Relaxed structures from a DFT study of C on O's site next to Sc on Hf's site in HfO2 (P21/c); at a 3-fold site of O

They can include metastable forms, forms that only their symmetry keeps from distorting, and reference structures, such as a clean host or a free molecule. Many lattices were held, and may come from another functional. Learned potentials proposed many of the starting structures, and made any amorphous part.

A supercell with the defect (1 C, 31 Hf, 63 O and 1 Sc atoms, charge +3), relaxed in r2SCAN:
96
Lattice="1.7293 0 -10.4475 9.3624 0 5.2101 -5.1136 -10.3633 0.0068" pbc="T T T"
Sc -2.916 -10.337 -8.93
C -0.807 -9.256 -8.673
O -0.785 -6.131 -8.608
O 1.121 -9.001 -7.891
O 1.036 -3.856 -7.938
O 1.604 -6.478 -7.727
O 1.497 -1.369 -7.693
O -1.499 -9.173 -7.517
O 3.367 -4.293 -7.012
Hf 5.078 -5.366 -6.768
Hf -0.028 -5.402 -6.744
Hf 5.217 -0.228 -6.622
Hf 2.249 -7.957 -6.276
Hf 7.296 -2.852 -6.347
Hf 2.166 -2.813 -6.294
O 3.868 -1.592 -6.105
O -1.237 -6.867 -5.988
O 3.974 -6.923 -6.049
O 5.703 -3.914 -5.355
O 0.664 -9.118 -5.312
O 5.897 -9.068 -5.292
O 0.618 -3.935 -5.32
O 1.11 -6.455 -5.116
O 6.27 -6.444 -5.138
O 1.097 -1.252 -5.098
O 6.241 -1.265 -5.126
O -2.09 -8.799 -4.599
O 8.02 -3.498 -4.464
O 2.973 -8.63 -4.397
O 2.927 -3.43 -4.416
Hf 9.706 -2.441 -4.17
Hf -0.455 -7.573 -4.146
Hf 4.683 -7.541 -4.129
Hf -0.462 -2.397 -4.13
Hf 4.649 -2.38 -4.127
Hf -3.355 -10.159 -3.692
Hf 1.789 -10.149 -3.668
Hf 1.743 -4.963 -3.697
Hf 6.865 -4.986 -3.707
O 3.485 -6.023 -3.451
O 3.475 -0.877 -3.406
O 8.637 -0.843 -3.444
O -1.697 -6.174 -3.347
O 0.189 -9.031 -2.719
O 0.155 -3.87 -2.71
O 5.298 -3.843 -2.735
O 5.287 -9.019 -2.642
O 0.672 -6.518 -2.517
O 5.784 -6.501 -2.534
O 0.675 -1.341 -2.505
O 5.801 -1.336 -2.525
O 2.477 -9.527 -1.774
O -2.615 -9.448 -1.789
O 2.471 -4.319 -1.776
O 7.625 -4.312 -1.841
Hf 4.188 -5.388 -1.564
Hf -0.891 -5.429 -1.514
Hf 4.222 -0.2 -1.535
Hf 9.309 -0.214 -1.484
Hf 1.318 -7.986 -1.11
Hf 6.377 -7.902 -1.068
Hf 1.298 -2.786 -1.093
Hf 6.459 -2.806 -1.123
O 3.064 -6.934 -0.848
O 3.048 -1.726 -0.816
O 8.162 -1.747 -0.817
O -2.101 -6.966 -0.684
O -0.25 -9.089 -0.09
O 4.864 -9.089 -0.084
O -0.239 -3.942 -0.102
O 4.842 -3.911 -0.117
O 0.297 -6.404 0.086
O 5.375 -6.438 0.066
O 0.133 -1.307 0.062
O 5.383 -1.249 0.085
O 2.041 -8.61 0.821
O 7.179 -3.488 0.786
O 2.018 -3.269 0.903
Hf 3.868 -2.455 0.977
Hf 3.756 -7.552 1.059
Hf -1.168 -7.465 1.123
Hf 0.919 -10.142 1.504
Hf 6.036 -4.984 1.514
Hf 0.916 -4.904 1.529
O 2.665 -0.177 1.472
O 2.638 -5.974 1.754
O 7.72 -0.877 1.791
O 4.415 -9.027 2.487
O 4.466 -3.864 2.469
O 4.907 -6.525 2.67
O 4.759 -1.339 2.664
O 1.631 -9.52 3.435
O 6.745 -4.364 3.413
Hf 8.46 -0.231 3.67
Hf 5.524 -7.918 4.016
O 7.238 -1.743 4.363

A supercell with the defect (1 C, 31 Hf, 63 O and 1 Sc atoms, charge +3), relaxed in HSE06:
96
Lattice="1.7293 0 -10.4475 9.3624 0 5.2101 -5.1136 -10.3633 0.0068" pbc="T T T"
Sc -2.923 -10.339 -8.931
C -0.819 -9.236 -8.651
O -0.79 -6.136 -8.593
O 1.135 -9.004 -7.891
O 1.046 -3.857 -7.945
O 1.591 -6.478 -7.719
O 1.49 -1.366 -7.686
O -1.494 -9.157 -7.505
O 3.376 -4.278 -7.029
Hf 5.072 -5.369 -6.769
Hf -0.033 -5.402 -6.743
Hf 5.216 -0.232 -6.616
Hf 2.253 -7.963 -6.276
Hf 7.299 -2.858 -6.35
Hf 2.169 -2.813 -6.295
O 3.862 -1.582 -6.093
O 3.961 -6.906 -6.03
O -1.252 -6.846 -5.967
O 5.712 -3.913 -5.365
O 0.673 -9.119 -5.315
O 5.913 -9.067 -5.293
O 0.628 -3.934 -5.327
O 1.098 -6.459 -5.11
O 6.259 -6.446 -5.134
O 1.086 -1.253 -5.091
O 6.229 -1.266 -5.122
O -2.086 -8.805 -4.608
O 8.029 -3.518 -4.486
O 2.987 -8.651 -4.416
O 2.936 -3.443 -4.432
Hf 9.698 -2.445 -4.171
Hf -0.459 -7.575 -4.145
Hf 4.679 -7.541 -4.13
Hf -0.466 -2.398 -4.129
Hf 4.644 -2.381 -4.128
Hf -3.35 -10.159 -3.692
Hf 1.794 -10.15 -3.665
Hf 1.744 -4.963 -3.699
Hf 6.869 -4.989 -3.709
O 3.473 -6.04 -3.436
O 3.467 -0.889 -3.391
O 8.625 -0.864 -3.425
O -1.704 -6.192 -3.327
O 0.199 -9.033 -2.722
O 0.165 -3.873 -2.717
O 5.308 -3.845 -2.746
O 5.293 -9.019 -2.643
O 0.663 -6.517 -2.51
O 5.773 -6.498 -2.53
O 0.665 -1.341 -2.499
O 5.791 -1.335 -2.52
O 7.638 -4.294 -1.863
O 2.488 -9.51 -1.791
O -2.607 -9.437 -1.802
O 2.481 -4.303 -1.796
Hf 4.18 -5.39 -1.57
Hf -0.891 -5.433 -1.511
Hf 4.217 -0.201 -1.533
Hf 9.307 -0.213 -1.482
Hf 1.32 -7.988 -1.108
Hf 6.372 -7.894 -1.06
Hf 1.303 -2.788 -1.092
Hf 6.468 -2.806 -1.128
O 3.053 -6.918 -0.83
O 3.04 -1.713 -0.796
O 8.152 -1.73 -0.798
O -2.109 -6.961 -0.668
O -0.243 -9.089 -0.091
O 4.872 -9.087 -0.087
O -0.228 -3.943 -0.108
O 4.856 -3.912 -0.13
O 0.288 -6.407 0.093
O 5.363 -6.442 0.073
O 0.118 -1.312 0.069
O 5.377 -1.253 0.09
O 2.053 -8.632 0.802
O 7.19 -3.508 0.766
O 2.035 -3.295 0.881
Hf 3.88 -2.475 0.966
Hf 3.75 -7.554 1.06
Hf -1.173 -7.464 1.132
Hf 0.919 -10.14 1.506
Hf 6.048 -4.99 1.515
Hf 0.918 -4.905 1.531
O 2.641 -0.14 1.475
O 2.624 -5.996 1.774
O 7.704 -0.899 1.811
O 4.426 -9.031 2.483
O 4.483 -3.876 2.459
O 4.899 -6.527 2.676
O 4.736 -1.347 2.665
O 1.649 -9.503 3.417
O 6.759 -4.352 3.396
Hf 8.454 -0.238 3.667
Hf 5.527 -7.917 4.012
O 7.222 -1.729 4.381

A supercell with the defect (1 C, 31 Hf, 63 O and 1 Sc atoms, charge +3), relaxed in PBEsol:
96
Lattice="1.7293 0 -10.4475 9.3624 0 5.2101 -5.1136 -10.3633 0.0068" pbc="T T T"
Sc -2.902 -10.331 -8.933
C -0.786 -9.261 -8.652
O -0.788 -6.13 -8.609
O 1.106 -9.006 -7.892
O 1.039 -3.854 -7.937
O 1.602 -6.482 -7.728
O 1.502 -1.366 -7.702
O -1.494 -9.171 -7.501
O 3.371 -4.292 -7.016
Hf 5.081 -5.371 -6.769
Hf -0.025 -5.406 -6.746
Hf 5.219 -0.238 -6.62
Hf 2.246 -7.961 -6.274
Hf 7.297 -2.856 -6.347
Hf 2.165 -2.818 -6.296
O 3.869 -1.6 -6.097
O -1.237 -6.864 -5.988
O 3.97 -6.922 -6.046
O 5.706 -3.916 -5.353
O 0.664 -9.12 -5.308
O 5.895 -9.072 -5.294
O 0.618 -3.936 -5.32
O 1.109 -6.454 -5.118
O 6.269 -6.444 -5.142
O 1.099 -1.25 -5.103
O 6.244 -1.268 -5.123
O -2.09 -8.792 -4.594
O 8.026 -3.498 -4.466
O 2.976 -8.632 -4.4
O 2.929 -3.432 -4.419
Hf 9.712 -2.432 -4.17
Hf -0.453 -7.566 -4.145
Hf 4.686 -7.539 -4.129
Hf -0.458 -2.39 -4.131
Hf 4.65 -2.375 -4.128
Hf -3.358 -10.152 -3.694
Hf 1.786 -10.144 -3.668
Hf 1.742 -4.958 -3.698
Hf 6.862 -4.98 -3.71
O 3.483 -6.026 -3.45
O 3.472 -0.876 -3.406
O 8.634 -0.844 -3.441
O -1.697 -6.168 -3.349
O 0.19 -9.029 -2.717
O 0.156 -3.867 -2.709
O 5.3 -3.842 -2.734
O 5.297 -9.019 -2.647
O 0.671 -6.518 -2.519
O 5.784 -6.5 -2.537
O 0.671 -1.339 -2.508
O 5.798 -1.335 -2.526
O 2.482 -9.523 -1.777
O -2.615 -9.448 -1.791
O 2.475 -4.316 -1.783
O 7.629 -4.311 -1.844
Hf 4.191 -5.392 -1.566
Hf -0.889 -5.433 -1.515
Hf 4.222 -0.203 -1.535
Hf 9.315 -0.217 -1.489
Hf 1.315 -7.99 -1.11
Hf 6.377 -7.904 -1.069
Hf 1.296 -2.79 -1.096
Hf 6.459 -2.81 -1.125
O 3.06 -6.931 -0.847
O 3.042 -1.722 -0.813
O 8.161 -1.744 -0.817
O -2.104 -6.965 -0.687
O -0.252 -9.09 -0.089
O 4.867 -9.088 -0.088
O -0.239 -3.941 -0.102
O 4.844 -3.91 -0.117
O 0.297 -6.402 0.083
O 5.374 -6.435 0.061
O 0.137 -1.302 0.06
O 5.382 -1.247 0.082
O 2.043 -8.611 0.817
O 7.182 -3.484 0.783
O 2.022 -3.276 0.894
Hf 3.87 -2.45 0.977
Hf -1.173 -7.462 1.121
Hf 3.758 -7.546 1.056
Hf 0.916 -10.139 1.5
Hf 6.034 -4.976 1.512
Hf 0.914 -4.901 1.527
O 2.676 -0.194 1.501
O 2.634 -5.978 1.758
O 7.717 -0.876 1.791
O 4.414 -9.026 2.485
O 4.465 -3.865 2.469
O 4.907 -6.525 2.666
O 4.767 -1.344 2.666
O 1.624 -9.518 3.428
O 6.747 -4.362 3.409
Hf 8.46 -0.232 3.67
Hf 5.521 -7.922 4.015
O 7.238 -1.739 4.366

A supercell with the defect (1 C, 31 Hf, 63 O and 1 Sc atoms, charge +3), relaxed in RPBE:
96
Lattice="1.7293 0 -10.4475 9.3624 0 5.2101 -5.1136 -10.3633 0.0068" pbc="T T T"
Hf 0.35 -2.437 -9.379
Sc -2.91 -10.338 -8.928
C -0.797 -9.254 -8.704
O -0.779 -6.116 -8.632
O 1.1 -8.996 -7.89
O 1.02 -3.854 -7.93
O 1.623 -6.479 -7.735
O 1.509 -1.373 -7.7
O -1.507 -9.186 -7.54
O 3.35 -4.325 -6.979
Hf 5.085 -5.367 -6.766
Hf -0.025 -5.404 -6.745
Hf 5.211 -0.223 -6.628
Hf 2.248 -7.954 -6.276
Hf 2.161 -2.816 -6.292
Hf 7.291 -2.845 -6.345
O 4.004 -6.964 -6.087
O 3.87 -1.603 -6.13
O -1.219 -6.896 -6.015
O 0.652 -9.12 -5.306
O 5.886 -9.071 -5.28
O 0.602 -3.941 -5.31
O 5.686 -3.917 -5.344
O 1.123 -6.45 -5.124
O 6.287 -6.442 -5.139
O 6.252 -1.263 -5.133
O 1.109 -1.249 -5.106
O -2.091 -8.799 -4.592
O 2.948 -8.593 -4.363
O 7.996 -3.459 -4.428
O 2.907 -3.403 -4.386
Hf -0.452 -7.573 -4.148
Hf 4.687 -7.545 -4.126
Hf -0.459 -2.395 -4.129
Hf 4.65 -2.377 -4.126
Hf -3.36 -10.159 -3.689
Hf 1.786 -10.15 -3.669
Hf 1.741 -4.963 -3.694
Hf 6.859 -4.983 -3.704
O 3.507 -5.991 -3.484
O 8.664 -0.803 -3.481
O -1.688 -6.153 -3.372
O 3.488 -0.856 -3.426
O 0.175 -9.029 -2.714
O 0.139 -3.865 -2.702
O 5.281 -3.839 -2.722
O 5.28 -9.02 -2.636
O 0.683 -6.522 -2.527
O 5.795 -6.506 -2.54
O 0.686 -1.343 -2.511
O 5.815 -1.34 -2.532
O -2.628 -9.468 -1.764
O 7.601 -4.345 -1.806
O 2.452 -9.564 -1.739
O 2.446 -4.355 -1.738
Hf 4.19 -5.39 -1.561
Hf -0.89 -5.427 -1.516
Hf 4.224 -0.201 -1.534
Hf 9.311 -0.215 -1.484
Hf 1.316 -7.985 -1.111
Hf 6.377 -7.909 -1.071
Hf 1.292 -2.785 -1.093
Hf 6.451 -2.808 -1.118
O 3.089 -6.973 -0.882
O 8.184 -1.783 -0.852
O 3.064 -1.76 -0.849
O -2.088 -6.98 -0.706
O -0.259 -9.091 -0.088
O 4.853 -9.094 -0.075
O -0.254 -3.944 -0.093
O 4.825 -3.918 -0.103
O 0.314 -6.395 0.075
O 5.389 -6.434 0.061
O 0.148 -1.297 0.053
O 5.39 -1.246 0.081
O 7.157 -3.454 0.822
O 2.013 -8.567 0.862
O 1.984 -3.215 0.948
Hf 3.853 -2.446 0.985
Hf -1.165 -7.463 1.115
Hf 3.758 -7.55 1.06
O 2.674 -0.179 1.418
Hf 0.914 -10.143 1.504
Hf 6.025 -4.979 1.516
Hf 0.917 -4.901 1.529
O 2.669 -5.928 1.714
O 7.744 -0.836 1.756
O 4.4 -9.023 2.498
O 4.447 -3.853 2.48
O 4.92 -6.53 2.665
O 4.768 -1.332 2.657
O 6.719 -4.392 3.446
O 1.596 -9.56 3.472
Hf 8.462 -0.223 3.674
Hf 5.525 -7.922 4.027
O 7.262 -1.774 4.327
